Relaxed surfaces of LaPbBiO6 (P312)

Miller indices refer to the conventional cell with roughly a = 5.6 Å, c = 5.1 Å. A slab's termination, or an adsorbate's site, needn't be the most stable one. Unless it was free, the lattice is the bulk crystal's, which may come from another functional.

A (0001) slab (6 Bi, 6 La, 36 O and 6 Pb atoms), relaxed in r2SCAN+rVV10:
54
Lattice="5.581 0 0 0 9.6665 0 0 0 31.1209" pbc="T T F"
Pb 5.558 3.679 7.79
Bi 2.769 1.562 7.941
O 3.548 3.406 8.732
O 0.849 1.802 8.752
O 0.204 7.47 9.117
O 5.198 6.249 9.202
O 3.517 0.281 9.266
O 0.704 5.138 9.306
La 5.526 9.587 10.278
La 2.828 4.876 10.507
O 4.56 1.726 11.785
O 1.853 3.134 11.785
O 1.726 6.573 11.823
O 4.552 7.87 11.792
O 1.923 0.067 11.856
O 4.749 4.873 11.873
Bi 2.806 1.624 12.944
Pb 0.012 3.215 12.987
Bi 5.556 6.464 12.997
Pb 2.766 8.089 12.996
O 3.598 0.067 14.133
O 1.072 1.745 14.148
O 3.749 3.086 14.136
O 0.789 4.894 14.14
O 3.809 6.57 14.166
O 0.94 7.922 14.16
La 0 0.016 15.561
La 2.79 4.849 15.56
O 2.002 0.061 16.981
O 4.562 1.737 16.955
O 1.85 3.089 16.961
O 4.773 4.9 16.988
O 1.719 6.578 16.973
O 4.622 7.919 16.985
Bi 2.816 1.631 18.124
Pb 0.025 3.256 18.125
Pb 2.779 8.048 18.134
Bi 5.566 6.457 18.177
O 3.622 0.04 19.248
O 1.065 1.739 19.298
O 3.82 3.037 19.329
O 0.868 4.9 19.265
O 3.811 6.56 19.336
O 0.938 7.968 19.336
La 5.544 0.043 20.614
La 2.845 4.754 20.843
O 2.086 0.305 21.815
O 3.173 1.416 21.919
O 4.854 5.115 21.855
O 2.586 2.637 22.004
O 1.941 6.635 22.369
O 4.823 8.239 22.389
Bi 0.021 6.396 23.18
Pb 2.813 8.513 23.331

A (11-22) slab (6 Bi, 6 La, 36 O and 6 Pb atoms), relaxed in r2SCAN+rVV10:
54
Lattice="7.6011 0 0 0 9.6665 0 0 0 25.7538" pbc="T T F"
O 6.897 0.087 7.671
O 6.49 2.777 7.917
O 5.988 7.213 8.047
O 1.989 0.069 8.147
O 1.788 6.606 8.202
Pb 0.428 8.052 8.223
Bi 0.598 1.661 8.351
O 1.912 3.142 8.362
La 4.429 9.409 8.351
O 4.516 4.865 9.633
O 4.415 1.513 9.818
La 2.088 4.967 9.839
Pb 5.896 3.196 9.892
Bi 5.828 6.474 9.995
O 4.178 7.861 9.957
O 7.234 4.926 10.175
O 7.502 1.621 10.286
O 7.324 7.979 10.292
O 2.419 0.036 11.607
O 2.39 3.097 11.607
Bi 3.829 1.575 11.857
O 2.194 6.559 11.853
O 5.357 3.03 11.972
O 5.364 6.537 12.046
La 7.595 9.599 12.044
Pb 3.765 8.03 12.078
O 5.169 9.664 12.272
O 0.384 4.83 13.482
O 0.189 1.703 13.708
Pb 1.788 3.196 13.675
La 5.558 4.766 13.709
O 0.196 7.863 13.782
O 3.358 1.725 13.901
Bi 1.723 6.408 13.897
O 3.133 4.869 14.146
O 3.163 7.93 14.147
O 5.829 3.146 15.462
O 5.651 6.454 15.468
O 5.919 0.092 15.579
Bi 7.325 1.641 15.758
O 1.375 3.028 15.797
La 3.464 0.134 15.914
O 1.137 6.346 15.936
Pb 7.257 8.03 15.862
O 1.036 0.032 16.121
La 1.123 4.576 17.403
Bi 4.954 6.494 17.403
O 3.64 7.975 17.392
Pb 5.124 3.219 17.531
O 3.764 1.773 17.552
O 3.563 4.902 17.606
O 7.166 2.38 17.707
O 6.663 7.61 17.837
O 6.256 4.92 18.082

A (11-22) slab (9 Bi, 9 La, 54 O and 9 Pb atoms), relaxed in r2SCAN+rVV10 with the first 27 atoms held:
81
Lattice="7.6011 0 0 0 9.6665 0 0 0 31.4371" pbc="T T F"
O 0.38 4.878 13.503
O 0.254 7.911 13.621
O 0.196 1.711 13.673
Pb 1.752 3.222 13.824
La 5.552 4.833 13.824
Bi 1.752 6.444 13.824
O 3.307 1.711 13.975
O 3.25 7.911 14.028
O 3.123 4.878 14.145
O 5.933 0.045 15.398
O 5.806 3.078 15.515
O 5.749 6.544 15.568
La 3.503 0 15.719
Bi 7.304 1.611 15.719
Pb 7.304 8.055 15.719
O 1.201 3.078 15.922
O 1.258 6.544 15.869
O 1.074 0.045 16.039
O 3.884 4.878 17.292
O 3.757 7.911 17.409
O 3.7 1.711 17.462
Pb 5.255 3.222 17.613
La 1.454 4.833 17.613
Bi 5.255 6.444 17.613
O 6.81 1.711 17.764
O 6.753 7.911 17.817
O 6.626 4.878 17.934
O 6.912 0.053 7.617
O 6.35 2.678 7.933
O 6.067 7.165 8.008
O 1.988 0.093 8.141
Pb 0.477 8.036 8.215
Bi 0.541 1.659 8.292
O 1.845 3.145 8.284
O 1.832 6.584 8.25
La 4.458 9.567 8.331
O 4.519 4.895 9.625
La 2.092 4.909 9.84
O 4.36 1.593 9.864
Pb 5.883 3.223 9.934
O 4.263 7.958 9.878
Bi 5.858 6.489 9.964
O 7.494 1.659 10.247
O 7.245 4.919 10.154
O 7.345 8.001 10.272
O 2.413 0.068 11.602
O 2.336 3.116 11.714
O 2.239 6.546 11.786
Bi 3.792 1.632 11.915
O 5.327 3.091 12.034
O 5.36 6.541 12.013
Pb 3.777 8.062 11.957
La 7.578 9.661 11.987
O 5.142 0.055 12.275
O 1.864 0.055 19.162
O 1.68 3.091 19.403
O 1.647 6.541 19.424
La 7.03 9.661 19.45
Bi 3.215 1.632 19.522
Pb 3.23 8.062 19.48
O 4.671 3.116 19.723
O 4.767 6.546 19.651
O 4.594 0.068 19.835
O 7.114 1.659 21.19
O 7.263 8.001 21.165
O 7.363 4.919 21.283
Pb 1.124 3.223 21.503
Bi 1.149 6.489 21.474
O 2.646 1.593 21.573
La 4.915 4.909 21.597
O 2.744 7.958 21.56
O 2.487 4.895 21.812
Bi 6.465 1.659 23.145
La 2.549 9.567 23.107
O 5.161 3.145 23.153
O 5.175 6.584 23.187
Pb 6.53 8.036 23.222
O 5.018 0.093 23.297
O 0.94 7.165 23.429
O 0.657 2.678 23.504
O 0.094 0.053 23.82
